Relaxed surfaces of Sc3In2Te6 (C2/m)

Miller indices refer to the conventional cell with roughly a = 7.3 Å, b = 12.6 Å, c = 8.1 Å, beta = 107.5°. A slab's termination, or an adsorbate's site, needn't be the most stable one. Unless it was free, the lattice is the bulk crystal's, which may come from another functional.

A (001) slab (4 In, 6 Sc and 12 Te atoms), relaxed in r2SCAN+rVV10 with the first 8 atoms held:
22
Lattice="7.2252 0 0 -3.6126 6.2527 0 0 0 27.8317" pbc="T T F"
In 6.009 2.078 12.883
In 2.396 4.174 12.883
Te 3.593 2.09 14.948
Te -0.02 4.163 14.948
Te 7.191 0 14.986
Sc 4.792 0 16.632
Sc 1.18 2.117 16.632
Sc 4.792 4.136 16.632
Te 6.008 2.083 7.682
Te 2.396 4.169 7.682
Te 2.398 0 7.836
Sc 7.146 0 9.25
Sc 3.635 2.147 9.251
Sc 0.022 4.106 9.251
Te 4.804 0 11.08
Te 1.193 2.084 11.085
Te 4.806 4.169 11.085
Te 2.373 0 18.331
Te 6.001 2.073 18.371
Te 2.388 4.18 18.371
In 3.578 2.07 20.308
In -0.035 4.183 20.308
